Relaxed structures from a DFT study of the reaction H* + H* → H2(g) (recombinative desorption) at two neighbouring top atoms (Ge-H and Ge-H) on H-covered Ge(111)

They can include metastable forms and reference structures, such as a clean host or a free molecule. Learned potentials proposed many of the starting structures, and made any amorphous part.

A slab (Ge72H18), relaxed in r2SCAN+rVV10 with the first 27 atoms held:
90
Lattice="12.0007 0 0 -6.0004 10.3929 0 0 0 27.5" pbc="T T F"
H 0 0 6
H 4 0 6
H 8.001 0 6
H -2 3.464 6
H 2 3.464 6
H 6 3.464 6
H -4 6.929 6
H 0 6.929 6
H 4 6.929 6
Ge 0 0 7.54
Ge 4 0 7.54
Ge 8.001 0 7.54
Ge -2 3.464 7.54
Ge 2 3.464 7.54
Ge 6 3.464 7.54
Ge -4 6.929 7.54
Ge 0 6.929 7.54
Ge 4 6.929 7.54
Ge 0 2.309 8.357
Ge 4 2.309 8.357
Ge 8.001 2.309 8.357
Ge -2 5.774 8.357
Ge 2 5.774 8.357
Ge 6 5.774 8.357
Ge -4 9.238 8.357
Ge 0 9.238 8.357
Ge 4 9.238 8.357
Ge 0.003 2.308 10.794
Ge 4.003 2.308 10.794
Ge 8.003 2.308 10.794
Ge -1.998 5.772 10.794
Ge 2.003 5.773 10.794
Ge 6.003 5.772 10.794
Ge -3.998 9.237 10.794
Ge 0.003 9.237 10.794
Ge 4.003 9.236 10.794
Ge 2.005 1.152 11.611
Ge 6.005 1.152 11.611
Ge 10.005 1.152 11.611
Ge 0.004 4.617 11.611
Ge 4.005 4.617 11.611
Ge 8.005 4.617 11.611
Ge -1.996 8.081 11.611
Ge 2.005 8.082 11.611
Ge 6.005 8.081 11.611
Ge 2.007 1.151 14.057
Ge 6.007 1.151 14.057
Ge 10.007 1.151 14.056
Ge 0.006 4.615 14.056
Ge 4.007 4.615 14.056
Ge 8.007 4.615 14.057
Ge -1.993 8.08 14.057
Ge 2.007 8.08 14.057
Ge 6.007 8.08 14.057
Ge -1.992 3.459 14.874
Ge 2.008 3.46 14.874
Ge 6.008 3.459 14.874
Ge -3.992 6.924 14.874
Ge 0.008 6.924 14.874
Ge 4.009 6.924 14.874
Ge -5.992 10.388 14.874
Ge -1.992 10.388 14.875
Ge 2.009 10.388 14.875
Ge -1.99 3.458 17.314
Ge 2.009 3.458 17.315
Ge 6.01 3.459 17.315
Ge -3.99 6.923 17.315
Ge 0.01 6.923 17.315
Ge 4.01 6.922 17.315
Ge -5.99 10.387 17.315
Ge -1.991 10.387 17.315
Ge 2.01 10.387 17.316
Ge 0.011 2.303 18.098
Ge 4.011 2.303 18.097
Ge 8.012 2.303 18.098
Ge -1.988 5.767 18.096
Ge 2.012 5.768 18.098
Ge 6.012 5.767 18.098
Ge -3.989 9.231 18.098
Ge 0.011 9.231 18.098
Ge 4.012 9.231 18.097
H 0.013 2.301 19.64
H 4.014 2.302 19.639
H 8.015 2.304 19.64
H -1.986 5.765 19.639
H 2.013 5.766 19.64
H 6.015 5.766 19.64
H -3.987 9.23 19.64
H 0.012 9.23 19.64
H 4.015 9.229 19.639
